Relaxed structures: Imma Zn2SnO4(001) [spinel (100)] on P212121 KAs(010)

2 cells of Zn2SnO4(001) on 1 of KAs(010), with [010] along [100]; the film is strained by +2.6% and −3.5% in the plane and +0.4% along its normal. The learned potential PET-MAD placed the film on the substrate, for up to three pairs of terminations. DFT then relaxed up to 6 Å on each side of the interface, with the rest of the substrate held and the rest of the film rigid, and the same atoms of each slab alone.

The interface (28 As, 28 K, 96 O, 24 Sn and 48 Zn atoms), relaxed in r2SCAN+rVV10:
224
Lattice="6.4013 0 0 0 11.5512 0 0 0 64" pbc="T T F"
K 2.817 6.358 7.206
As 5.964 6.068 8.275
K 4.529 3.194 8.998
As 1.2 4.399 9.179
As 4.38 7.05 9.978
K 1.091 8.1 10.282
K 3.877 10.559 10.471
As 2.77 5.354 10.826
As 0.612 11.141 11.522
K 5.857 4.801 11.962
K 2.106 2.407 12.068
As 5.311 1.273 12.312
As 2.104 10.235 13.281
K 5.315 9.074 13.454
K 2.58 6.736 13.75
As 3.795 0.377 14.05
As 5.807 6.153 14.889
K 0.62 0.961 15.189
K 4.287 3.298 15.484
As 1.091 4.461 15.644
As 4.292 7.09 16.612
K 1.087 8.253 16.771
K 3.821 10.59 17.067
As 2.607 5.398 17.367
As 0.594 11.174 18.205
K 5.781 4.815 18.505
K 2.114 2.477 18.801
As 5.31 1.314 18.96
As 2.109 10.237 19.928
K 5.315 9.074 20.088
K 2.58 6.736 20.384
As 3.795 0.377 20.684
As 5.807 6.153 21.522
K 0.62 0.961 21.822
K 4.287 3.298 22.118
As 1.091 4.461 22.277
As 4.292 7.09 23.245
K 1.087 8.253 23.404
K 3.821 10.59 23.7
As 2.607 5.398 24
As 0.594 11.174 24.839
K 5.781 4.815 25.139
K 2.007 2.466 25.359
As 5.295 1.304 25.595
As 2.111 10.329 26.593
K 2.522 6.973 27.035
K 5.37 9.284 27.065
As 3.759 0.474 27.353
K 4.147 3.581 27.882
As 5.831 6.311 28.023
As 0.925 4.406 28.339
K 0.674 0.948 28.672
As 4.309 6.683 29.847
As 2.476 4.89 30.14
K 1.736 8.822 30.788
K 5.316 3.37 31.093
O 0.349 10.726 31.981
O 3.541 1.657 32.432
O 3.443 10.549 32.441
O 0.345 7.471 32.54
Sn 5.091 0.242 32.611
Sn 1.899 0.407 32.623
O 0.247 1.675 32.557
Sn 1.857 5.983 32.586
Sn 5.042 6.283 32.55
O 3.342 7.506 32.614
O 0.153 4.821 32.685
O 3.576 4.787 32.75
Zn 3.463 3.239 33.889
Zn 3.46 8.989 33.864
O 1.777 0.347 34.611
O 5.186 0.327 34.605
O 1.752 6.118 34.637
O 5.147 6.266 34.621
Zn 0.31 7.629 34.625
Zn 0.253 1.891 34.668
Zn 0.177 4.775 34.75
O 1.769 3.215 34.875
O 5.152 3.225 34.9
O 1.755 9.086 34.889
O 5.182 9.101 34.864
Zn 0.287 10.541 34.926
Zn 3.459 6.104 35.601
Zn 3.479 0.325 35.697
O 0.265 1.859 36.881
O 3.464 1.86 36.928
Sn 1.858 3.235 36.906
Sn 5.067 3.224 36.925
O 0.256 4.589 36.894
O 3.466 4.581 36.922
O 0.27 7.644 36.893
O 3.463 7.635 36.919
Sn 1.868 8.975 36.925
Sn 5.066 8.968 36.908
O 3.469 10.348 36.933
O 0.266 10.355 36.94
Zn 0.265 0.342 38.18
Zn 0.265 6.118 38.18
O 1.962 3.226 38.944
O 4.968 3.229 38.944
O 1.962 9.002 38.944
O 4.968 9.005 38.944
Zn 3.466 1.783 39.082
Zn 3.465 4.671 39.086
Zn 3.466 7.559 39.082
Zn 3.465 10.446 39.086
O 1.962 0.339 39.223
O 4.969 0.339 39.223
O 1.962 6.115 39.223
O 4.969 6.115 39.223
Zn 0.264 3.231 39.989
Zn 0.264 9.006 39.989
O 3.468 1.704 41.244
O 3.463 4.755 41.245
O 3.468 7.479 41.244
O 3.463 10.531 41.245
Sn 1.865 0.343 41.258
Sn 5.065 0.341 41.258
O 0.266 1.703 41.273
O 0.263 4.755 41.272
Sn 1.865 6.118 41.258
Sn 5.065 6.117 41.258
O 0.266 7.479 41.273
O 0.263 10.531 41.272
Zn 3.466 3.23 42.529
Zn 3.466 9.006 42.529
O 1.768 0.342 43.293
O 5.163 0.339 43.294
O 1.768 6.117 43.293
O 5.163 6.114 43.294
Zn 0.264 1.783 43.436
Zn 0.266 4.671 43.431
Zn 0.264 7.559 43.436
Zn 0.266 10.447 43.431
O 1.768 3.227 43.572
O 5.162 3.227 43.572
O 1.768 9.003 43.572
O 5.162 9.002 43.572
Zn 3.465 0.343 44.338
Zn 3.465 6.118 44.338
O 0.262 1.867 45.595
O 3.464 1.868 45.621
Sn 1.865 3.229 45.608
Sn 5.066 3.231 45.607
O 0.268 4.591 45.593
O 3.467 4.591 45.622
O 0.262 7.643 45.595
O 3.464 7.643 45.621
Sn 1.865 9.005 45.608
Sn 5.066 9.006 45.607
O 0.268 10.367 45.593
O 3.467 10.367 45.622
Zn 0.265 0.342 46.878
Zn 0.265 6.118 46.878
O 1.962 3.226 47.643
O 4.968 3.229 47.643
O 1.962 9.002 47.643
O 4.968 9.005 47.643
Zn 3.466 1.783 47.781
Zn 3.465 4.671 47.785
Zn 3.466 7.559 47.781
Zn 3.465 10.446 47.785
O 1.962 0.339 47.922
O 4.969 0.339 47.922
O 1.962 6.115 47.922
O 4.969 6.115 47.922
Zn 0.264 3.231 48.688
Zn 0.264 9.006 48.688
O 3.468 1.704 49.943
O 3.463 4.755 49.944
O 3.468 7.479 49.943
O 3.463 10.531 49.944
Sn 1.865 0.343 49.957
Sn 5.065 0.341 49.957
O 0.266 1.703 49.971
O 0.263 4.755 49.971
Sn 1.865 6.118 49.957
Sn 5.065 6.117 49.957
O 0.266 7.479 49.971
O 0.263 10.531 49.971
Zn 3.466 3.23 51.228
Zn 3.466 9.006 51.228
O 1.768 0.342 51.992
O 5.163 0.339 51.992
O 1.768 6.117 51.992
O 5.163 6.114 51.992
Zn 0.264 1.783 52.135
Zn 0.266 4.671 52.13
Zn 0.264 7.559 52.135
Zn 0.266 10.447 52.13
O 1.758 3.228 52.237
O 5.172 3.227 52.238
O 1.758 9.003 52.237
O 5.172 9.003 52.238
Zn 3.465 0.341 53.011
Zn 3.465 6.117 53.011
O 0.264 1.895 54.33
O 3.465 1.879 54.268
Sn 1.884 3.228 54.268
Sn 5.046 3.229 54.268
O 0.266 4.561 54.328
O 3.465 4.576 54.268
O 0.264 7.67 54.33
O 3.465 7.655 54.268
Sn 1.884 9.003 54.268
Sn 5.046 9.004 54.268
O 0.266 10.336 54.328
O 3.465 10.352 54.268
Zn 0.265 0.337 55.738
Zn 0.265 6.113 55.738
Zn 3.466 1.612 56.427
O 2.049 3.224 56.368
O 4.884 3.227 56.367
Zn 3.466 4.837 56.432
Zn 3.466 7.387 56.427
O 2.049 9 56.368
O 4.884 9.002 56.367
Zn 3.466 10.613 56.432
O 1.985 0.338 56.576
O 4.946 0.339 56.573
O 1.985 6.113 56.576
O 4.946 6.115 56.573
Zn 0.266 3.215 56.79
Zn 0.266 8.991 56.79

The slab of P212121 KAs(010) alone (28 As and 28 K atoms), relaxed in r2SCAN+rVV10:
56
Lattice="6.4013 0 0 0 11.5512 0 0 0 38.4" pbc="T T F"
K 2.817 6.358 6.953
As 5.964 6.068 8.021
K 4.529 3.194 8.744
As 1.2 4.399 8.925
As 4.38 7.05 9.725
K 1.091 8.1 10.028
K 3.877 10.559 10.217
As 2.77 5.354 10.572
As 0.612 11.141 11.269
K 5.857 4.801 11.709
K 2.106 2.407 11.814
As 5.311 1.273 12.058
As 2.104 10.235 13.028
K 5.315 9.074 13.201
K 2.58 6.736 13.497
As 3.795 0.377 13.797
As 5.807 6.153 14.635
K 0.62 0.961 14.935
K 4.287 3.298 15.231
As 1.091 4.461 15.39
As 4.292 7.09 16.358
K 1.087 8.253 16.518
K 3.821 10.59 16.814
As 2.607 5.398 17.113
As 0.594 11.174 17.952
K 5.781 4.815 18.252
K 2.114 2.477 18.548
As 5.31 1.314 18.707
As 2.109 10.237 19.675
K 5.315 9.074 19.834
K 2.58 6.736 20.13
As 3.795 0.377 20.43
As 5.807 6.153 21.269
K 0.62 0.961 21.569
K 4.287 3.298 21.864
As 1.091 4.461 22.024
As 4.292 7.09 22.992
K 1.087 8.253 23.151
K 3.821 10.59 23.447
As 2.607 5.398 23.747
As 0.594 11.174 24.585
K 5.781 4.815 24.885
K 2.132 2.458 25.088
As 5.304 1.327 25.33
As 2.114 10.304 26.336
K 5.304 9.166 26.576
K 2.681 6.759 26.679
As 3.812 0.447 27.101
As 5.978 6.219 27.816
K 0.674 1.061 28.136
K 4.292 3.474 28.353
As 1.182 4.531 28.682
As 4.426 7.194 29.459
K 1.356 8.422 29.577
As 2.772 5.532 30.365
K 6.017 5.253 31.447

The strained slab of Imma Zn2SnO4(001) [spinel (100)] alone (96 O, 24 Sn and 48 Zn atoms), relaxed in r2SCAN+rVV10:
168
Lattice="6.4013 0 0 0 11.5512 0 0 0 38.4" pbc="T T F"
O 0.267 1.65 7.127
O 3.467 1.659 7.066
O 0.267 4.822 7.126
O 3.468 4.813 7.066
O 0.267 7.426 7.127
O 3.467 7.435 7.066
O 0.267 10.597 7.126
O 3.468 10.588 7.066
Sn 1.87 0.348 7.253
Sn 5.065 0.348 7.252
Sn 1.87 6.124 7.253
Sn 5.065 6.124 7.252
Zn 3.467 3.236 8.316
Zn 3.467 9.012 8.316
O 1.777 0.347 9.252
O 5.157 0.348 9.252
Zn 0.267 1.816 9.282
Zn 0.267 4.654 9.28
O 1.777 6.123 9.252
O 5.157 6.123 9.252
Zn 0.267 7.591 9.282
Zn 0.267 10.429 9.28
O 1.79 3.236 9.418
O 5.145 3.235 9.418
O 1.79 9.011 9.418
O 5.145 9.011 9.418
Zn 3.467 0.348 10.267
Zn 3.467 6.123 10.267
O 0.266 1.88 11.441
O 0.267 4.593 11.441
O 0.266 7.655 11.441
O 0.267 10.368 11.441
O 3.468 1.884 11.499
Sn 1.866 3.236 11.462
Sn 5.069 3.237 11.462
O 3.467 4.588 11.5
O 3.468 7.66 11.499
Sn 1.866 9.012 11.462
Sn 5.069 9.012 11.462
O 3.467 10.363 11.5
Zn 0.267 0.349 12.729
Zn 0.267 6.125 12.729
O 1.964 3.233 13.493
O 4.97 3.236 13.493
O 1.964 9.009 13.493
O 4.97 9.012 13.493
Zn 3.468 1.79 13.631
Zn 3.467 4.678 13.635
Zn 3.468 7.566 13.631
Zn 3.467 10.453 13.635
O 1.964 0.346 13.772
O 4.971 0.346 13.772
O 1.964 6.122 13.772
O 4.971 6.122 13.772
Zn 0.266 3.238 14.538
Zn 0.266 9.013 14.538
Sn 1.867 0.35 15.807
Sn 5.067 0.348 15.807
O 0.268 1.71 15.822
O 3.47 1.711 15.793
O 0.265 4.762 15.821
O 3.465 4.762 15.794
Sn 1.867 6.125 15.807
Sn 5.067 6.124 15.807
O 0.268 7.486 15.822
O 3.47 7.486 15.793
O 0.265 10.538 15.821
O 3.465 10.538 15.794
Zn 3.468 3.237 17.078
Zn 3.468 9.013 17.078
O 1.77 0.348 17.842
O 5.165 0.345 17.843
O 1.77 6.124 17.842
O 5.165 6.121 17.843
Zn 0.266 1.79 17.985
Zn 0.268 4.678 17.98
Zn 0.266 7.565 17.985
Zn 0.268 10.453 17.98
O 1.77 3.234 18.121
O 5.165 3.234 18.122
O 1.77 9.009 18.121
O 5.165 9.009 18.122
Zn 3.467 0.35 18.887
Zn 3.467 6.125 18.887
O 0.264 1.874 20.144
O 0.27 4.598 20.142
O 0.264 7.65 20.144
O 0.27 10.374 20.142
O 3.466 1.875 20.17
Sn 1.867 3.236 20.157
Sn 5.068 3.238 20.156
O 3.469 4.598 20.171
O 3.466 7.65 20.17
Sn 1.867 9.012 20.157
Sn 5.068 9.013 20.156
O 3.469 10.374 20.171
Zn 0.267 0.349 21.427
Zn 0.267 6.125 21.427
O 1.964 3.233 22.192
O 4.97 3.236 22.192
O 1.964 9.009 22.192
O 4.97 9.012 22.192
Zn 3.468 1.79 22.33
Zn 3.467 4.678 22.334
Zn 3.468 7.566 22.33
Zn 3.467 10.453 22.334
O 1.964 0.346 22.471
O 4.971 0.346 22.471
O 1.964 6.122 22.471
O 4.971 6.122 22.471
Zn 0.266 3.238 23.236
Zn 0.266 9.013 23.236
Sn 1.867 0.35 24.506
Sn 5.067 0.348 24.506
O 0.268 1.71 24.52
O 3.47 1.711 24.492
O 0.265 4.762 24.52
O 3.465 4.762 24.493
Sn 1.867 6.125 24.506
Sn 5.067 6.124 24.506
O 0.268 7.486 24.52
O 3.47 7.486 24.492
O 0.265 10.538 24.52
O 3.465 10.538 24.493
Zn 3.468 3.237 25.777
Zn 3.468 9.013 25.777
O 1.77 0.348 26.541
O 5.165 0.345 26.541
O 1.77 6.124 26.541
O 5.165 6.121 26.541
Zn 0.266 1.79 26.683
Zn 0.268 4.678 26.679
Zn 0.266 7.565 26.683
Zn 0.268 10.453 26.679
O 1.76 3.235 26.786
O 5.174 3.234 26.787
O 1.76 9.01 26.786
O 5.174 9.01 26.787
Zn 3.467 0.348 27.56
Zn 3.467 6.123 27.56
O 3.467 1.886 28.817
Sn 1.886 3.235 28.817
Sn 5.049 3.236 28.817
O 3.467 4.583 28.817
O 3.467 7.662 28.817
Sn 1.886 9.01 28.817
Sn 5.049 9.011 28.817
O 3.467 10.358 28.817
O 0.266 1.902 28.879
O 0.268 4.567 28.877
O 0.266 7.677 28.879
O 0.268 10.343 28.877
Zn 0.267 0.344 30.287
Zn 0.267 6.12 30.287
O 2.051 3.231 30.917
O 4.886 3.234 30.916
O 2.051 9.007 30.917
O 4.886 9.009 30.916
Zn 3.468 1.618 30.976
Zn 3.468 4.844 30.981
Zn 3.468 7.394 30.976
Zn 3.468 10.62 30.981
O 1.987 0.344 31.125
O 4.948 0.346 31.122
O 1.987 6.12 31.125
O 4.948 6.122 31.122
Zn 0.268 3.222 31.339
Zn 0.268 8.998 31.339

The interface (28 As, 28 K, 96 O, 24 Sn and 48 Zn atoms), relaxed in r2SCAN+rVV10:
224
Lattice="6.4013 0 0 0 11.5512 0 0 0 64" pbc="T T F"
K 2.817 6.358 7.098
As 5.964 6.068 8.167
K 4.529 3.194 8.89
As 1.2 4.399 9.071
As 4.38 7.05 9.87
K 1.091 8.1 10.174
K 3.877 10.559 10.363
As 2.77 5.354 10.718
As 0.612 11.141 11.415
K 5.857 4.801 11.854
K 2.106 2.407 11.96
As 5.311 1.273 12.204
As 2.104 10.235 13.173
K 5.315 9.074 13.347
K 2.58 6.736 13.642
As 3.795 0.377 13.942
As 5.807 6.153 14.781
K 0.62 0.961 15.081
K 4.287 3.298 15.377
As 1.091 4.461 15.536
As 4.292 7.09 16.504
K 1.087 8.253 16.663
K 3.821 10.59 16.959
As 2.607 5.398 17.259
As 0.594 11.174 18.098
K 5.781 4.815 18.397
K 2.114 2.477 18.693
As 5.31 1.314 18.853
As 2.109 10.237 19.82
K 5.315 9.074 19.98
K 2.58 6.736 20.276
As 3.795 0.377 20.576
As 5.807 6.153 21.414
K 0.62 0.961 21.714
K 4.287 3.298 22.01
As 1.091 4.461 22.169
As 4.292 7.09 23.137
K 1.087 8.253 23.297
K 3.821 10.59 23.593
As 2.607 5.398 23.892
As 0.594 11.174 24.731
K 5.781 4.815 25.031
K 2.054 2.456 25.256
As 5.281 1.299 25.491
As 2.099 10.252 26.449
K 5.301 9.157 26.692
K 2.502 6.864 26.918
As 3.781 0.381 27.239
K 4.142 3.472 28.048
As 5.763 6.259 27.997
K 0.661 0.885 28.351
As 0.896 4.401 28.46
As 4.19 6.766 29.799
As 2.486 4.941 30.239
K 0.983 8.278 30.246
K 5.751 2.899 31.312
Zn 4.771 6.133 32.129
Zn 1.637 5.874 32.375
O 1.233 9.825 32.386
O 4.432 9.88 32.453
O 4.245 4.346 32.793
Zn 1.865 11.542 32.915
Zn 5.009 0.02 33.005
O 0.882 4.171 32.953
O 0.13 7.04 32.976
Zn 2.828 8.971 33.025
O 0.233 1.083 33.069
O 3.379 1.257 33.1
O 3.268 7.054 33.065
Zn 5.983 8.998 33.133
Zn 2.623 3.451 33.254
Zn 5.701 4.178 34.066
O 5.263 8.383 35.025
O 2.058 8.463 35.033
Sn 0.393 1.313 35.119
O 2.031 2.691 35.125
Sn 3.62 7.006 35.106
Sn 0.466 7.05 35.111
O 1.975 11.487 35.105
O 5.155 11.54 35.135
Sn 3.565 1.3 35.193
O 5.212 2.659 35.198
O 2.018 5.711 35.187
O 5.266 5.71 35.23
Zn 2.013 9.938 36.396
Zn 2.022 4.213 36.469
O 0.347 7.135 37.148
O 3.725 7.121 37.137
O 0.336 1.317 37.151
O 3.709 1.319 37.202
Zn 5.223 8.568 37.22
Zn 5.226 2.758 37.319
Zn 5.236 5.698 37.342
Zn 5.224 11.421 37.291
O 0.315 4.209 37.448
O 3.729 4.212 37.448
O 0.319 9.987 37.43
O 3.713 9.984 37.43
Zn 2.019 1.315 38.2
Zn 2.019 7.091 38.2
O 2.018 2.84 39.483
O 5.218 2.84 39.457
Sn 0.419 4.202 39.47
Sn 3.62 4.203 39.469
O 2.021 5.563 39.484
O 5.223 5.564 39.456
O 2.018 8.616 39.483
O 5.218 8.615 39.457
Sn 0.419 9.977 39.47
Sn 3.62 9.979 39.469
O 2.021 11.339 39.484
O 5.223 11.339 39.456
Zn 5.221 1.315 40.74
Zn 5.221 7.09 40.74
O 0.516 4.199 41.505
O 3.523 4.202 41.505
O 0.516 9.974 41.505
O 3.523 9.977 41.505
Zn 2.021 2.755 41.643
Zn 2.019 5.643 41.647
Zn 2.021 8.531 41.643
Zn 2.019 11.419 41.647
O 0.516 1.311 41.784
O 3.523 1.311 41.784
O 0.516 7.087 41.784
O 3.523 7.087 41.784
Zn 5.22 4.203 42.55
Zn 5.22 9.979 42.55
Sn 0.42 1.315 43.819
Sn 3.62 1.314 43.819
O 2.023 2.676 43.805
O 5.222 2.675 43.834
O 2.017 5.727 43.806
O 5.219 5.728 43.833
Sn 0.42 7.091 43.819
Sn 3.62 7.089 43.819
O 2.023 8.452 43.805
O 5.222 8.451 43.834
O 2.017 11.503 43.806
O 5.219 11.503 43.833
Zn 2.02 4.202 45.09
Zn 2.02 9.978 45.09
O 0.322 1.314 45.854
O 3.717 1.311 45.855
O 0.322 7.089 45.854
O 3.717 7.086 45.855
Zn 5.22 2.755 45.997
Zn 5.221 5.643 45.992
Zn 5.22 8.531 45.997
Zn 5.221 11.419 45.992
O 0.322 4.199 46.133
O 3.717 4.199 46.133
O 0.322 9.975 46.133
O 3.717 9.975 46.133
Zn 2.019 1.315 46.899
Zn 2.019 7.091 46.899
O 2.018 2.84 48.182
O 5.218 2.84 48.156
Sn 0.419 4.202 48.169
Sn 3.62 4.203 48.168
O 2.021 5.563 48.183
O 5.223 5.564 48.154
O 2.018 8.616 48.182
O 5.218 8.615 48.156
Sn 0.419 9.977 48.169
Sn 3.62 9.979 48.168
O 2.021 11.339 48.183
O 5.223 11.339 48.154
Zn 5.221 1.315 49.439
Zn 5.221 7.09 49.439
O 0.516 4.199 50.204
O 3.523 4.202 50.204
O 0.516 9.974 50.204
O 3.523 9.977 50.204
Zn 2.021 2.755 50.342
Zn 2.019 5.643 50.346
Zn 2.021 8.531 50.342
Zn 2.019 11.419 50.346
O 0.516 1.311 50.483
O 3.523 1.311 50.483
O 0.516 7.087 50.483
O 3.523 7.087 50.483
Zn 5.22 4.203 51.249
Zn 5.22 9.979 51.249
Sn 0.42 1.315 52.519
Sn 3.621 1.313 52.518
O 2.022 2.668 52.47
O 5.221 2.669 52.531
O 2.019 5.734 52.472
O 5.221 5.732 52.532
Sn 0.42 7.09 52.519
Sn 3.621 7.089 52.518
O 2.022 8.443 52.47
O 5.221 8.445 52.531
O 2.019 11.51 52.472
O 5.221 11.508 52.532
Zn 2.021 4.201 53.72
Zn 2.021 9.977 53.72
O 0.341 1.312 54.563
O 3.697 1.312 54.563
O 0.341 7.087 54.563
O 3.697 7.088 54.563
Zn 5.22 2.732 54.705
O 0.324 4.2 54.711
O 3.715 4.198 54.714
Zn 5.22 5.666 54.699
Zn 5.22 8.507 54.705
O 0.324 9.976 54.711
O 3.715 9.974 54.714
Zn 5.22 11.442 54.699
Zn 2.019 1.314 55.675
Zn 2.019 7.09 55.675
Sn 0.421 4.202 56.717
Sn 3.619 4.202 56.72
Sn 0.421 9.977 56.717
Sn 3.619 9.978 56.72
O 5.22 2.9 56.843
O 5.221 5.504 56.841
O 5.22 8.675 56.843
O 5.221 11.28 56.841
O 2.021 2.892 56.916
O 2.02 5.511 56.916
O 2.021 8.668 56.916
O 2.02 11.287 56.916

The strained slab of Imma Zn2SnO4(001) [spinel (100)] alone (96 O, 24 Sn and 48 Zn atoms), relaxed in r2SCAN+rVV10:
168
Lattice="6.4013 0 0 0 11.5512 0 0 0 38.4" pbc="T T F"
O 2.015 3.98 6.859
O 5.215 3.985 6.856
O 2.016 9.756 6.859
O 5.216 9.761 6.856
Zn 0.41 3.04 7.157
Zn 3.618 3.04 7.158
Zn 0.412 8.815 7.157
Zn 3.62 8.815 7.157
Zn 2.016 5.705 7.595
Zn 2.016 11.48 7.595
O 0.424 1.153 7.663
O 3.608 1.152 7.663
Zn 5.216 5.674 7.678
O 0.424 6.928 7.663
O 3.608 6.928 7.663
Zn 5.217 11.449 7.678
O 5.218 0.014 9.704
O 2.017 2.702 9.731
O 2.016 5.762 9.687
O 5.217 5.791 9.704
O 2.017 8.479 9.731
O 2.017 11.539 9.687
Sn 0.42 1.387 9.797
Sn 3.614 1.386 9.797
O 5.217 2.683 9.776
Sn 0.42 7.162 9.797
Sn 3.613 7.161 9.797
O 5.217 8.458 9.776
Zn 2.017 4.231 11.013
Zn 2.017 10.007 11.013
O 0.323 1.308 11.812
O 3.711 1.307 11.812
O 0.323 7.083 11.812
O 3.711 7.083 11.812
Zn 5.217 2.784 11.905
Zn 5.218 5.639 11.898
Zn 5.217 8.559 11.905
Zn 5.218 11.415 11.898
O 0.324 4.214 12.055
O 3.71 4.215 12.054
O 0.325 9.99 12.055
O 3.71 9.991 12.054
Zn 2.017 1.325 12.822
Zn 2.017 7.101 12.822
O 2.016 2.85 14.105
O 5.216 2.849 14.079
Sn 0.417 4.211 14.092
Sn 3.618 4.213 14.092
O 2.019 5.573 14.106
O 5.221 5.574 14.078
O 2.016 8.626 14.105
O 5.216 8.625 14.079
Sn 0.417 9.987 14.092
Sn 3.618 9.989 14.092
O 2.019 11.349 14.106
O 5.221 11.349 14.078
Zn 5.219 1.325 15.363
Zn 5.219 7.1 15.363
O 0.514 4.209 16.127
O 3.52 4.212 16.127
O 0.514 9.984 16.127
O 3.52 9.987 16.127
Zn 2.018 2.765 16.265
Zn 2.017 5.653 16.269
Zn 2.018 8.541 16.265
Zn 2.017 11.428 16.269
O 0.514 1.321 16.406
O 3.521 1.321 16.406
O 0.514 7.097 16.406
O 3.521 7.097 16.406
Zn 5.218 4.213 17.172
Zn 5.218 9.989 17.172
Sn 0.417 1.325 18.441
Sn 3.617 1.324 18.441
O 2.02 2.686 18.427
O 2.015 5.737 18.428
Sn 0.417 7.101 18.441
Sn 3.617 7.099 18.441
O 2.02 8.461 18.427
O 2.015 11.513 18.428
O 5.219 2.685 18.456
O 5.217 5.738 18.455
O 5.219 8.461 18.456
O 5.217 11.513 18.455
Zn 2.018 4.212 19.712
Zn 2.018 9.988 19.712
O 0.32 1.324 20.476
O 3.715 1.321 20.477
O 0.32 7.099 20.476
O 3.715 7.096 20.477
Zn 5.217 2.765 20.619
Zn 5.219 5.653 20.614
Zn 5.217 8.541 20.619
Zn 5.219 11.429 20.614
O 0.32 4.209 20.756
O 3.715 4.209 20.756
O 0.32 9.985 20.756
O 3.715 9.985 20.756
Zn 2.017 1.325 21.521
Zn 2.017 7.101 21.521
O 2.016 2.85 22.804
O 5.216 2.849 22.778
Sn 0.417 4.211 22.791
Sn 3.618 4.213 22.79
O 2.019 5.573 22.805
O 5.221 5.574 22.776
O 2.016 8.626 22.804
O 5.216 8.625 22.778
Sn 0.417 9.987 22.791
Sn 3.618 9.989 22.79
O 2.019 11.349 22.805
O 5.221 11.349 22.776
Zn 5.219 1.325 24.061
Zn 5.219 7.1 24.061
O 0.514 4.209 24.826
O 3.52 4.212 24.826
O 0.514 9.984 24.826
O 3.52 9.987 24.826
Zn 2.018 2.765 24.964
Zn 2.017 5.653 24.968
Zn 2.018 8.541 24.964
Zn 2.017 11.428 24.968
O 0.514 1.321 25.105
O 3.521 1.321 25.105
O 0.514 7.097 25.105
O 3.521 7.097 25.105
Zn 5.218 4.213 25.871
Zn 5.218 9.989 25.871
Sn 0.418 1.325 27.141
Sn 3.619 1.323 27.14
O 2.019 2.678 27.092
O 2.017 5.744 27.094
Sn 0.418 7.1 27.141
Sn 3.619 7.098 27.14
O 2.019 8.453 27.092
O 2.017 11.52 27.094
O 5.218 2.679 27.153
O 5.219 5.742 27.154
O 5.218 8.455 27.153
O 5.219 11.518 27.154
Zn 2.018 4.211 28.342
Zn 2.018 9.987 28.342
O 0.338 1.321 29.185
O 3.695 1.322 29.185
O 0.338 7.097 29.185
O 3.695 7.098 29.185
Zn 5.218 2.742 29.326
O 0.321 4.21 29.333
O 3.713 4.208 29.336
Zn 5.217 5.676 29.322
Zn 5.218 8.517 29.326
O 0.321 9.986 29.333
O 3.713 9.984 29.336
Zn 5.217 11.451 29.322
Zn 2.017 1.324 30.297
Zn 2.017 7.099 30.297
Sn 0.419 4.211 31.339
Sn 3.617 4.212 31.342
Sn 0.419 9.987 31.339
Sn 3.617 9.988 31.342
O 2.019 2.902 31.538
O 5.218 2.91 31.465
O 2.018 5.521 31.538
O 5.219 5.514 31.463
O 2.019 8.678 31.538
O 5.218 8.685 31.465
O 2.018 11.296 31.538
O 5.219 11.29 31.463
